Relaxed structures from a DFT study of an O vacancy near the interface of Al2O3 on Al0.25Ga0.75N(0001)

They can include metastable forms and reference structures, such as a clean host or a free molecule. Learned potentials proposed many of the starting structures, and made any amorphous part.

A reaction's end (Al71Ga56H6N75O78, charge +2), relaxed in r2SCAN:
286
Lattice="11.4785 0 0 -0.4415 11.47 0 -0.3357 -0.4538 23.5157" pbc="T T T"
N 3.486 0.887 0.024
N 5.572 3.18 0.043
N 2.523 4.004 0.136
N 10.943 4.797 0.135
N 7.835 5.496 0.072
N 0.798 10.09 0.069
N 0.351 1.684 0.206
N 8.716 2.4 0.16
N 4.705 6.293 0.21
N 6.911 8.593 0.192
N 6.53 0.164 0.324
N 1.728 7.082 0.288
N 10.032 7.845 0.335
N 3.94 9.328 0.264
N 9.11 10.922 0.342
Al 5.17 1.459 0.734
Ga 2.176 2.18 0.731
Ga 7.343 3.72 0.697
Ga 10.469 3.004 0.76
Ga 4.318 4.466 0.776
Ga 1.215 5.257 0.82
Ga 9.561 6.003 0.822
Ga 6.532 6.764 0.789
Ga 2.559 10.625 0.77
Ga 10.953 11.34 0.814
Al 8.277 0.72 0.889
Al 3.479 7.573 0.856
Ga 0.347 8.353 0.86
Ga 8.658 9.093 0.909
Al 5.659 9.838 0.868
N 5.168 1.393 2.68
N 2.15 2.168 2.707
N 10.511 2.969 2.716
N 7.393 3.727 2.698
N 4.313 4.49 2.736
N 6.518 6.798 2.747
N 3.394 7.559 2.744
N 2.549 10.668 2.731
N 8.235 0.682 2.769
N 1.235 5.303 2.772
N 9.605 6.014 2.778
N 0.387 8.306 2.804
N 8.718 9.09 2.828
N 5.655 9.892 2.756
N 10.944 11.37 2.758
Al 6.497 0.183 3.345
Al 3.44 0.931 3.339
Ga 5.634 3.192 3.323
Ga 2.546 3.973 3.344
Ga 0.363 1.696 3.353
Ga 8.729 2.474 3.354
Ga 10.945 4.746 3.381
Ga 7.825 5.502 3.364
Ga 4.748 6.283 3.358
Al 1.68 7.045 3.378
Ga 10.063 7.808 3.388
Ga 6.945 8.58 3.41
Ga 3.866 9.364 3.353
Ga 0.805 10.116 3.397
Ga 9.159 10.892 3.394
N 6.519 0.174 5.251
N 3.407 0.894 5.262
N 0.316 1.717 5.316
N 8.782 2.472 5.321
N 5.645 3.21 5.289
N 2.549 3.973 5.303
N 7.81 5.544 5.329
N 4.796 6.313 5.324
N 1.67 7.035 5.28
N 3.842 9.385 5.312
N 0.827 10.127 5.349
N 10.93 4.704 5.352
N 10.033 7.839 5.351
N 6.987 8.561 5.368
N 9.17 10.837 5.355
Ga 8.282 0.677 5.922
Ga 5.176 1.425 5.901
Ga 2.101 2.188 5.938
Al 10.507 2.949 5.933
Ga 7.415 3.727 5.908
Ga 4.323 4.504 5.888
Ga 1.232 5.253 5.934
Ga 9.608 6.023 5.912
Al 6.529 6.809 5.91
Ga 3.433 7.581 5.916
Ga 0.354 8.327 5.922
Al 8.727 9.088 5.931
Ga 5.634 9.866 5.919
Al 2.553 10.631 5.924
Ga 11.389 -0.085 5.954
N 4.283 4.494 7.842
N 6.538 6.813 7.813
N 8.741 9.101 7.845
N 2.573 10.605 7.832
N -0.058 -0.057 7.924
N 8.285 0.704 7.893
N 5.167 1.438 7.863
N 2.065 2.225 7.928
N 10.507 2.892 7.851
N 7.444 3.696 7.877
N 1.272 5.224 7.922
N 9.628 6.007 7.881
N 3.442 7.622 7.883
N 0.364 8.314 7.88
N 5.593 9.87 7.883
Al 8.758 2.444 8.448
Ga 5.633 3.226 8.429
Ga 10.943 4.695 8.445
Ga 7.833 5.516 8.427
Ga 4.764 6.296 8.409
Ga 6.506 0.186 8.508
Ga 3.401 0.92 8.504
Al 0.341 1.682 8.531
Al 2.586 3.963 8.471
Ga 1.689 7.049 8.495
Ga 10.072 7.813 8.451
Ga 6.955 8.618 8.461
Al 3.862 9.38 8.473
Ga 0.814 10.095 8.521
Ga 9.194 10.892 8.496
N 8.79 2.466 10.341
N 4.793 6.28 10.348
N 5.62 3.263 10.381
N 2.674 3.975 10.393
N 10.92 4.67 10.443
N 7.825 5.535 10.423
N 10.085 7.78 10.423
N 6.927 8.688 10.447
N 3.859 9.418 10.379
N 6.465 0.196 10.486
N 3.375 0.887 10.485
N 0.312 1.678 10.491
N 1.711 7.026 10.489
N 0.848 10.042 10.495
N 9.207 10.885 10.46
Ga 7.416 3.687 10.884
Ga 1.27 5.196 10.892
Ga 9.614 6 10.874
Ga 5.126 1.507 11.025
Al 10.47 2.915 11.042
Al 4.401 4.555 10.975
Ga 6.516 6.867 10.967
Ga 3.51 7.605 10.955
Ga 8.756 9.108 10.984
Al 5.572 9.92 11.039
Ga 8.28 0.689 11.062
Ga 2.094 2.224 11.058
Ga 0.366 8.26 11.136
Al 2.546 10.599 11.101
Ga -0.056 -0.179 11.163
H 8.28 0.801 12.598
H 6.716 7.138 12.619
O 4.779 4.777 12.739
O 1.161 4.986 12.725
O 7.396 3.53 12.772
O 3.962 7.482 12.762
O 9.089 8.888 12.8
O 5.281 9.906 12.794
O 4.763 2.028 12.859
O 10.409 2.972 12.871
H 8.114 5.326 12.915
O 2.551 10.764 12.894
O 1.884 2.421 12.986
O 0.21 7.855 13.043
O -0.263 10.733 12.976
O 8.817 5.984 13.097
Al 5.705 3.399 13.63
Al 0.522 3.547 13.662
Al 8.243 7.663 13.67
Al 8.78 2.822 13.768
Al 3.992 6.014 13.786
Al 0.82 6.359 13.797
Al 5.134 8.402 13.839
Al 10.622 9.22 13.925
Al 4.078 10.832 13.895
Al 3.331 2.188 13.986
Al 1.135 11.155 14.161
O 8.706 1.253 14.632
O -0.402 5.332 14.584
O 2.419 6.202 14.634
O 6.939 8.517 14.641
O 5.574 0.406 14.848
O 4.15 3.577 14.834
O 5.134 6.81 14.85
O 3.157 0.654 14.938
Al 9.321 5.654 14.982
O 9.559 7.54 14.973
O 4.144 9.382 14.954
O 0.46 0.795 15.058
O 6.696 2.89 15.062
O 9.018 3.907 15.096
O 0.716 9.64 15.096
O 9.455 10.168 15.079
Al 10.188 0.425 15.265
O 0.888 3.353 15.393
Al 7.07 1.077 15.453
O 7.485 5.805 15.545
Al 7.977 9.546 15.817
Al 6.491 7.205 16.03
Al 7.46 4.082 16.226
Al -0.076 4.723 16.328
Al 4.561 0.778 16.393
Al 2.346 6.378 16.417
O 7.25 10.989 16.416
Al 0.566 1.925 16.564
Al 4.325 3.878 16.595
O 2.481 8.12 16.735
Al 3.983 9.071 16.667
O 10.325 1.274 16.777
O 9.737 5.69 16.822
O 0.713 6.183 16.808
Al 0.951 9.121 16.767
O 7.941 8.148 16.913
Al 9.624 7.474 16.974
O 6.195 1.369 17.056
O 3.813 2.271 17.119
O 5.91 4.41 17.239
O 5.282 7.93 17.205
O 3.248 5.135 17.268
O 10.759 8.807 17.288
O 3.965 10.713 17.347
O -0.196 3.408 17.541
O 8.486 3.693 17.683
Al 7.175 0.29 17.958
O 1.526 1.32 17.983
Al 9.623 2.381 17.952
O 1.54 9.817 18.343
O 8.504 1.11 18.649
Al 9.06 5.229 18.586
Al 3.26 2.24 18.816
O 9.694 7.115 18.849
Al 5.059 7.583 18.954
Al 10.276 9.246 18.988
Al 1.523 -0.075 19.11
Al 5.87 4.541 19.083
O 5.907 10.722 19.116
O 2.096 3.603 19.19
O 3.732 8.752 19.207
O 8.669 10.022 19.187
O -0.636 10.945 19.191
Al 0.274 3.384 19.347
Al 2.908 5.231 19.259
O 4.63 5.92 19.29
O 1.667 6.569 19.33
Al 4.095 10.599 19.267
O 3.387 0.538 19.49
O 10.566 2.075 19.482
O 4.769 3.183 19.527
O 10.642 4.857 19.466
Al 1.931 8.375 19.511
Al 9.849 0.41 19.585
O 7.512 5.123 19.578
Al -0.2 6.581 19.699
Al 7.108 9.609 19.742
O 6.493 8.016 19.794
O 0.104 8.428 19.936
O 1.575 -0.346 21.025
O 6.704 2 21.216
O 0.539 3.549 21.221
O 3.024 5.049 21.175
O 3.973 10.526 21.198
O 9.282 0.528 21.299
O 2.042 8.588 21.329
O 3.387 2.213 21.44
Al 5.212 2.847 21.436
O 5.774 4.68 21.409
O 8.928 3.771 21.474
Al 7.576 5.046 21.529
O 10.796 6.286 21.455
O 7.233 9.671 21.506
Al 3.166 0.384 21.567
O 8.005 6.842 21.605
O 4.806 7.562 21.581
O 10.014 9.198 21.616
Al 0.468 9.52 21.641
Al 10.582 4.466 21.749
Al 8.319 2.041 21.781
Al 2.226 3.565 21.775
Al 6.613 7.99 21.766
Al 4.452 5.815 21.862
Al 3.654 8.92 21.922
Al 9.613 7.461 22.025
Al 8.742 10.397 22.043
H 0.009 1.207 22.699
H 6.225 -0.308 22.813
H 1.358 6.646 22.782

A reaction's end (Al71Ga56H6N75O78, charge +2), relaxed in r2SCAN:
286
Lattice="11.4785 0 0 -0.4415 11.47 0 -0.3357 -0.4538 23.5157" pbc="T T T"
N 3.489 0.886 0.022
N 5.575 3.179 0.045
N 2.525 4.004 0.134
N 10.943 4.796 0.132
N 7.836 5.495 0.073
N 0.801 10.088 0.067
N 0.353 1.681 0.205
N 8.717 2.397 0.16
N 4.707 6.292 0.212
N 6.913 8.59 0.194
N 6.532 0.16 0.326
N 1.73 7.081 0.289
N 10.034 7.844 0.339
N 3.941 9.326 0.266
N 9.112 10.92 0.345
Al 5.173 1.456 0.733
Ga 2.178 2.179 0.728
Ga 7.345 3.719 0.697
Ga 10.471 3.002 0.757
Ga 4.319 4.464 0.776
Ga 1.215 5.255 0.818
Ga 9.561 6 0.823
Ga 6.535 6.762 0.792
Ga 2.561 10.624 0.77
Ga 10.955 11.337 0.816
Al 8.279 0.717 0.891
Al 3.48 7.57 0.86
Ga 0.349 8.351 0.861
Ga 8.659 9.091 0.913
Al 5.66 9.833 0.872
N 5.167 1.384 2.68
N 2.148 2.161 2.705
N 10.51 2.962 2.711
N 7.393 3.721 2.7
N 4.311 4.485 2.739
N 3.393 7.553 2.75
N 2.548 10.661 2.732
N 8.234 0.674 2.772
N 1.233 5.298 2.769
N 9.603 6.008 2.78
N 6.516 6.792 2.752
N 0.387 8.3 2.804
N 8.715 9.083 2.832
N 5.656 9.883 2.761
N 10.943 11.363 2.761
Al 6.497 0.174 3.347
Al 3.438 0.925 3.339
Ga 5.633 3.183 3.319
Ga 2.541 3.967 3.341
Ga 0.361 1.69 3.354
Ga 8.731 2.466 3.354
Ga 10.945 4.738 3.379
Ga 7.824 5.495 3.367
Ga 4.748 6.276 3.363
Al 1.675 7.038 3.38
Ga 10.062 7.802 3.388
Ga 6.945 8.571 3.418
Ga 3.865 9.359 3.355
Ga 0.804 10.108 3.401
Ga 9.158 10.883 3.399
N 6.517 0.16 5.256
N 3.403 0.883 5.262
N 0.31 1.709 5.318
N 8.783 2.459 5.319
N 5.641 3.194 5.284
N 2.538 3.963 5.3
N 10.927 4.692 5.345
N 7.806 5.532 5.335
N 4.794 6.302 5.335
N 1.661 7.024 5.283
N 10.03 7.83 5.349
N 3.842 9.378 5.316
N 6.985 8.546 5.383
N 0.825 10.114 5.353
N 9.168 10.822 5.362
Ga 8.281 0.665 5.924
Ga 5.172 1.411 5.902
Ga 2.095 2.177 5.937
Al 10.504 2.944 5.942
Ga 7.412 3.709 5.902
Ga 4.314 4.483 5.875
Ga 1.221 5.241 5.944
Ga 9.612 6.012 5.907
Al 6.528 6.794 5.923
Ga 3.421 7.574 5.91
Ga 0.345 8.316 5.933
Al 8.729 9.073 5.94
Ga 5.632 9.854 5.926
Al 2.549 10.621 5.928
Ga 11.388 -0.094 5.955
N 4.266 4.462 7.826
N 6.534 6.789 7.848
N 2.57 10.591 7.836
N -0.058 -0.067 7.922
N 8.281 0.684 7.893
N 5.162 1.418 7.863
N 2.058 2.209 7.923
N 10.5 2.891 7.862
N 7.438 3.665 7.866
N 1.255 5.211 7.934
N 9.632 5.994 7.861
N 3.427 7.614 7.876
N 0.347 8.301 7.893
N 8.741 9.078 7.862
N 5.594 9.852 7.902
Ga 5.626 3.208 8.426
Ga 7.87 5.468 8.411
Ga 4.72 6.263 8.361
Ga 6.504 0.177 8.517
Ga 3.393 0.908 8.507
Al 0.334 1.675 8.53
Al 8.755 2.422 8.454
Al 2.567 3.945 8.471
Ga 10.919 4.699 8.497
Ga 1.675 7.037 8.501
Ga 10.065 7.773 8.494
Ga 6.962 8.612 8.456
Al 3.855 9.367 8.48
Ga 0.807 10.082 8.527
Ga 9.197 10.88 8.492
N 8.784 2.439 10.345
N 4.738 6.239 10.305
N 5.604 3.242 10.374
N 2.648 3.96 10.389
N 7.838 5.48 10.386
N 3.86 9.404 10.388
N 9.213 10.871 10.445
N 6.464 0.172 10.495
N 3.366 0.877 10.486
N 0.305 1.675 10.484
N 10.879 4.687 10.491
N 1.707 7.016 10.494
N 10.071 7.737 10.455
N 6.93 8.629 10.533
N 0.845 10.032 10.501
Ga 6.5 6.779 10.667
Ga 7.406 3.659 10.9
Ga 1.243 5.187 10.898
Ga 5.118 1.49 11.032
Al 10.462 2.914 11.041
Al 4.371 4.518 10.97
Ga 3.501 7.592 10.951
Ga 8.796 9.099 10.992
Ga 8.286 0.666 11.074
Ga 2.081 2.213 11.065
Ga 9.549 5.996 11.136
Ga 0.355 8.246 11.136
Al 5.566 9.903 11.062
Al 2.543 10.593 11.111
Ga -0.051 -0.171 11.157
H 8.328 0.693 12.609
O 4.753 4.752 12.728
O 1.198 5.007 12.734
H 7.002 6.264 12.686
H 6.271 6.502 12.677
O 4.053 7.465 12.738
O 7.349 3.376 12.75
O 9.214 9.04 12.808
O 5.285 9.924 12.812
O 4.733 2.016 12.866
O 10.408 2.968 12.866
O 2.576 10.785 12.9
O 1.865 2.428 12.991
O 8.878 6.178 13.006
O -0.196 10.823 12.979
O 0.267 7.902 13.06
Al 5.707 3.372 13.624
Al 8.773 2.82 13.738
Al 0.504 3.584 13.67
Al 8.513 7.767 13.703
Al 4.002 6.001 13.792
Al 0.827 6.379 13.806
Al 5.129 8.431 13.86
Al 10.743 9.326 13.928
Al 4.09 10.864 13.9
Al 3.314 2.228 13.992
Al 1.621 -0.229 14.174
O -0.406 5.306 14.534
O 7.026 8.476 14.527
O 8.704 1.265 14.632
O 2.437 6.24 14.628
O 4.137 3.614 14.833
O 5.152 6.83 14.84
O 5.578 0.428 14.86
O 3.16 0.692 14.945
Al 9.3 5.643 14.858
O 9.686 7.561 15.023
O 4.159 9.409 14.97
O 0.47 0.834 15.079
O 6.67 2.903 15.088
O 9.01 3.906 15.059
O 0.765 9.709 15.101
O 9.5 10.198 15.094
Al 10.197 0.462 15.269
O 0.893 3.38 15.399
Al 7.075 1.1 15.461
O 7.504 5.804 15.514
Al 8.008 9.564 15.794
Al 6.534 7.206 15.993
Al 7.471 4.101 16.209
Al -0.109 4.745 16.314
Al 4.575 0.799 16.405
Al 2.341 6.398 16.412
O 7.248 10.984 16.402
Al 0.57 1.958 16.575
Al 4.331 3.902 16.594
O 0.692 6.222 16.742
O 2.492 8.138 16.737
Al 4 9.083 16.684
O 10.326 1.297 16.785
O 9.732 5.674 16.791
Al 0.972 9.155 16.767
Al 9.677 7.465 16.936
O 7.97 8.15 16.86
O 6.208 1.371 17.071
O 3.826 2.292 17.121
O 5.915 4.44 17.233
O 5.316 7.942 17.183
O 3.239 5.153 17.264
O 10.786 8.824 17.284
O 3.972 10.731 17.35
O -0.193 3.432 17.544
O 8.482 3.696 17.673
Al 7.187 0.279 17.955
O 1.533 1.343 17.995
Al 9.618 2.392 17.961
O 1.556 9.837 18.349
Al 9.065 5.24 18.563
O 8.51 1.107 18.65
Al 3.263 2.253 18.816
O 9.711 7.119 18.82
Al 5.078 7.586 18.931
Al 10.284 9.253 18.972
Al 1.529 -0.06 19.116
Al 5.878 4.552 19.075
O 5.915 10.718 19.116
O 2.101 3.617 19.193
O 3.746 8.754 19.183
O 8.675 10.021 19.18
O -0.63 10.954 19.188
Al 0.277 3.396 19.346
Al 2.912 5.244 19.255
O 4.635 5.929 19.283
O 1.663 6.578 19.308
Al 4.102 10.606 19.267
O 3.396 0.55 19.494
O 10.567 2.086 19.485
O 4.776 3.195 19.526
O 10.639 4.866 19.469
Al 1.938 8.383 19.502
Al 9.856 0.417 19.587
O 7.521 5.13 19.572
Al -0.202 6.59 19.697
Al 7.117 9.608 19.744
O 6.502 8.015 19.792
O 0.108 8.438 19.934
O 1.579 -0.341 21.027
O 6.705 2.002 21.216
O 0.542 3.559 21.218
O 3.025 5.063 21.173
O 3.976 10.526 21.195
O 9.287 0.529 21.3
O 2.05 8.59 21.32
O 3.392 2.221 21.44
Al 5.216 2.854 21.43
O 5.778 4.686 21.409
O 8.929 3.772 21.474
Al 7.581 5.048 21.522
O 10.799 6.294 21.454
O 7.239 9.67 21.507
Al 3.172 0.39 21.565
O 8.01 6.844 21.606
O 4.812 7.566 21.583
O 10.018 9.2 21.62
Al 0.472 9.521 21.636
Al 10.582 4.471 21.743
Al 8.321 2.042 21.781
Al 2.23 3.574 21.771
Al 6.617 7.991 21.767
Al 4.456 5.82 21.864
Al 3.659 8.921 21.925
Al 9.616 7.465 22.03
Al 8.747 10.398 22.045
H 0.011 1.2 22.698
H 6.229 -0.313 22.816
H 1.362 6.646 22.783

A reaction's end (Al71Ga56H6N75O78, charge +2), relaxed in r2SCAN:
286
Lattice="11.4785 0 0 -0.4415 11.47 0 -0.3357 -0.4538 23.5157" pbc="T T T"
N 3.493 0.886 0.026
N 5.577 3.181 0.042
N 2.525 4.002 0.134
N 10.946 4.796 0.131
N 7.839 5.497 0.067
N 0.802 10.092 0.066
N 0.355 1.683 0.208
N 8.72 2.4 0.16
N 4.709 6.295 0.206
N 6.916 8.593 0.187
N 6.535 0.164 0.325
N 1.732 7.082 0.287
N 10.037 7.845 0.333
N 3.945 9.328 0.258
N 9.112 10.922 0.34
Al 5.176 1.459 0.739
Ga 2.18 2.179 0.737
Ga 7.348 3.722 0.699
Ga 10.473 3.003 0.763
Ga 4.321 4.465 0.776
Ga 1.218 5.256 0.822
Ga 9.565 6.002 0.822
Ga 6.537 6.764 0.79
Ga 2.564 10.624 0.774
Ga 10.956 11.339 0.818
Al 8.282 0.72 0.894
Al 3.483 7.573 0.858
Ga 0.352 8.353 0.862
Ga 8.663 9.092 0.911
Al 5.664 9.837 0.869
N 5.174 1.389 2.684
N 2.156 2.165 2.711
N 10.516 2.966 2.716
N 7.398 3.724 2.699
N 4.318 4.487 2.736
N 6.523 6.796 2.747
N 3.399 7.556 2.745
N 2.555 10.663 2.733
N 8.241 0.679 2.773
N 1.24 5.301 2.772
N 9.611 6.011 2.775
N 0.393 8.303 2.803
N 8.723 9.086 2.828
N 5.661 9.888 2.756
N 10.95 11.366 2.762
Al 3.446 0.927 3.344
Ga 5.64 3.189 3.329
Al 6.504 0.177 3.35
Ga 0.368 1.694 3.36
Ga 8.736 2.471 3.361
Ga 2.55 3.972 3.35
Ga 10.95 4.743 3.386
Ga 7.832 5.499 3.366
Ga 4.753 6.28 3.361
Al 1.684 7.042 3.384
Ga 10.069 7.803 3.392
Ga 6.951 8.576 3.416
Ga 3.873 9.36 3.359
Ga 0.811 10.11 3.405
Ga 9.165 10.886 3.401
N 6.527 0.164 5.257
N 3.413 0.886 5.266
N 0.322 1.715 5.323
N 8.791 2.467 5.327
N 5.652 3.203 5.294
N 2.552 3.97 5.309
N 7.819 5.537 5.327
N 4.803 6.307 5.325
N 1.672 7.029 5.287
N 10.041 7.83 5.35
N 3.851 9.379 5.317
N 10.935 4.7 5.351
N 6.995 8.554 5.374
N 0.836 10.117 5.356
N 9.179 10.829 5.361
Ga 8.29 0.67 5.926
Ga 5.184 1.415 5.905
Ga 2.109 2.182 5.943
Al 10.515 2.952 5.947
Ga 7.425 3.724 5.916
Ga 4.328 4.498 5.892
Ga 9.615 6.016 5.925
Al 6.539 6.798 5.914
Ga 3.436 7.574 5.92
Ga 0.355 8.319 5.94
Al 8.74 9.076 5.94
Ga 5.642 9.856 5.933
Al 2.562 10.622 5.933
Ga -0.079 -0.09 5.958
Ga 1.23 5.247 5.95
N 4.288 4.484 7.846
N 6.551 6.797 7.812
N 2.586 10.591 7.843
N -0.041 -0.061 7.925
N 8.294 0.692 7.897
N 5.176 1.42 7.867
N 2.079 2.217 7.93
N 10.517 2.9 7.866
N 7.456 3.688 7.882
N 1.265 5.216 7.939
N 9.632 5.999 7.882
N 3.445 7.612 7.883
N 0.361 8.304 7.899
N 8.762 9.083 7.85
N 5.603 9.854 7.904
Ga 5.645 3.211 8.42
Ga 4.773 6.292 8.403
Ga 6.518 0.176 8.517
Ga 3.408 0.908 8.511
Al 0.35 1.682 8.527
Al 8.77 2.434 8.451
Al 2.586 3.959 8.473
Ga 10.929 4.711 8.508
Ga 7.853 5.51 8.459
Ga 1.693 7.041 8.505
Ga 10.075 7.78 8.502
Ga 6.979 8.594 8.459
Al 3.866 9.36 8.49
Ga 0.825 10.085 8.531
Ga 9.211 10.878 8.487
N 8.808 2.448 10.34
N 4.794 6.272 10.334
N 5.63 3.232 10.367
N 2.673 3.975 10.394
N 7.822 5.518 10.433
N 6.967 8.653 10.439
N 3.869 9.384 10.407
N 9.238 10.877 10.441
N 6.477 0.174 10.512
N 3.379 0.873 10.5
N 0.325 1.683 10.48
N 10.902 4.695 10.513
N 1.71 7.02 10.495
N 10.081 7.743 10.469
N 0.871 10.036 10.509
Ga 7.432 3.68 10.874
Al 4.418 4.538 10.928
Ga 1.264 5.197 10.909
Ga 5.127 1.492 11.033
Al 10.484 2.919 11.033
Ga 6.518 6.832 10.973
Ga 3.505 7.56 10.993
Ga 8.791 9.106 10.98
Al 5.612 9.869 10.995
Ga -0.03 -0.166 11.144
Ga 8.31 0.672 11.061
Ga 2.1 2.225 11.052
Ga 0.363 8.251 11.13
Al 2.569 10.586 11.133
Ga 9.548 5.998 11.155
H 8.398 0.702 12.598
H 6.548 7.183 12.63
O 7.386 3.317 12.72
O 4.843 4.729 12.676
O 1.289 5.037 12.769
O 3.89 7.298 12.816
O 9.14 9.018 12.821
O 5.372 9.732 12.751
O 4.713 2.048 12.882
O 10.435 2.978 12.868
O 2.656 10.766 12.948
O 1.858 2.449 12.976
O 8.903 6.126 13.025
O -0.169 10.814 12.967
O 0.246 7.916 13.072
Al 5.759 3.36 13.513
Al 8.806 2.807 13.7
Al 0.526 3.598 13.671
Al 8.402 7.707 13.653
Al 5.223 8.18 13.717
Al 3.828 5.73 13.805
Al 0.82 6.407 13.821
Al 4.219 10.616 13.831
Al 10.716 9.333 13.9
Al 3.295 2.283 13.994
Al 1.631 -0.192 14.191
O -0.406 5.305 14.536
O 8.655 1.282 14.636
H 6.016 5.984 14.707
O 2.371 6.248 14.73
O 7.002 8.417 14.675
O 5.519 0.325 14.796
O 3.965 3.839 14.782
Al 9.295 5.641 14.823
O 5.19 6.536 14.787
O 4.272 9.176 14.906
O 3.061 0.83 15.02
O 0.421 0.867 15.036
O 8.918 3.916 15.023
O 9.616 7.552 15.019
O 6.528 2.909 15.074
O 0.782 9.751 15.114
O 9.513 10.213 15.074
Al 10.166 0.478 15.255
Al 7.003 1.062 15.406
O 0.883 3.396 15.407
O 7.422 5.822 15.534
Al 8.06 9.558 15.803
Al 7.419 4.068 16.203
Al 6.683 7.312 16.19
Al 4.483 0.785 16.338
Al -0.135 4.736 16.318
O 7.24 10.965 16.367
Al 2.249 6.414 16.492
Al 0.557 1.954 16.555
Al 4.276 3.956 16.572
Al 4.009 9.035 16.629
O 10.31 1.286 16.78
O 9.674 5.645 16.761
O 0.591 6.243 16.814
O 2.469 8.15 16.757
Al 0.984 9.22 16.78
Al 9.766 7.437 16.928
O 6.148 1.321 17.005
O 8.056 8.196 16.959
O 3.822 2.334 17.084
O 5.877 4.444 17.228
O 5.31 7.89 17.193
O 3.191 5.179 17.305
O 10.803 8.847 17.28
O 3.932 10.689 17.269
O -0.221 3.421 17.536
O 8.447 3.674 17.655
Al 7.156 0.268 17.908
Al 9.591 2.376 17.95
O 1.52 1.343 17.974
O 1.56 9.859 18.375
O 8.476 1.089 18.625
Al 9.056 5.223 18.552
Al 3.27 2.262 18.788
O 9.736 7.097 18.795
Al 5.056 7.576 18.972
Al 10.282 9.26 18.969
Al 1.519 -0.04 19.122
Al 5.865 4.543 19.076
O 5.886 10.699 19.066
O 2.089 3.605 19.192
O 3.734 8.746 19.178
O 8.67 10.025 19.189
Al 4.069 10.596 19.227
O -0.639 10.962 19.189
Al 0.26 3.378 19.341
Al 2.9 5.233 19.273
O 4.626 5.918 19.299
O 1.664 6.578 19.314
O 3.398 0.558 19.451
O 10.534 2.078 19.475
O 4.77 3.187 19.522
O 10.631 4.852 19.459
Al 1.926 8.387 19.508
Al 9.828 0.407 19.576
O 7.513 5.129 19.555
Al -0.201 6.578 19.689
Al 7.101 9.62 19.735
O 6.505 8.018 19.775
O 0.1 8.435 19.928
O 1.58 -0.326 21.025
O 6.705 2.001 21.211
O 0.534 3.543 21.214
O 3.019 5.053 21.178
O 3.963 10.528 21.171
O 9.273 0.528 21.293
O 2.043 8.597 21.32
O 3.392 2.213 21.44
Al 5.214 2.847 21.437
O 5.778 4.683 21.401
O 10.796 6.287 21.445
O 8.925 3.773 21.469
Al 7.58 5.049 21.525
O 7.225 9.679 21.498
Al 3.174 0.39 21.574
O 8.01 6.847 21.594
O 4.81 7.567 21.562
O 10.014 9.202 21.616
Al 0.468 9.531 21.639
Al 10.58 4.465 21.746
Al 8.318 2.043 21.783
Al 2.223 3.561 21.774
Al 6.618 7.994 21.765
Al 4.454 5.816 21.86
Al 3.656 8.927 21.918
Al 9.619 7.463 22.026
Al 8.739 10.398 22.041
H 0.015 1.204 22.702
H 6.234 -0.305 22.815
H 1.362 6.645 22.781
